Relaxed structures from a DFT study of gaseous SiCl2(OEt); name: dichloro(ethoxo)silicon

They can include metastable forms and fragments. An ion may have rearranged or come apart. Learned potentials proposed many of the starting structures.

The neutral form of SiCl2(OEt) (2 C, 2 Cl, 5 H, 1 O and 1 Si atoms, doublet), relaxed in ωB97X-D3(BJ):
11
pbc="F F F"
Si 1.643 0.677 -0.822
Cl 2.441 1.139 -2.648
Cl 1.369 2.407 0.268
C -0.532 -0.944 1.043
C -0.889 -0.118 -0.178
O 0.204 -0.025 -1.098
H -1.405 -1.049 1.692
H 0.263 -0.463 1.621
H -0.195 -1.94 0.747
H -1.707 -0.578 -0.735
H -1.194 0.892 0.111

The cation of SiCl2(OEt) (2 C, 2 Cl, 5 H, 1 O and 1 Si atoms, charge +1, singlet), relaxed in ωB97X-D3(BJ):
11
pbc="F F F"
Si 1.37 1.07 -1.088
Cl 2.704 0.841 -2.486
Cl 1.554 2.541 0.183
C -0.527 -1.001 1.04
C -0.959 -0.128 -0.108
O 0.182 0.076 -1.03
H -1.392 -1.188 1.681
H 0.24 -0.514 1.648
H -0.153 -1.961 0.682
H -1.718 -0.593 -0.734
H -1.3 0.858 0.211

The anion of SiCl2(OEt) (2 C, 2 Cl, 5 H, 1 O and 1 Si atoms, charge -1, singlet), relaxed in ωB97X-D3(BJ):
11
pbc="F F F"
Si 2.044 0.564 -1.08
Cl 0.884 1.828 -2.525
Cl 1.744 1.945 0.667
C -0.747 -0.789 1.084
C -0.489 -0.278 -0.326
O 0.839 -0.556 -0.711
H -1.788 -0.608 1.376
H -0.089 -0.272 1.786
H -0.548 -1.863 1.144
H -1.165 -0.769 -1.038
H -0.685 0.798 -0.376
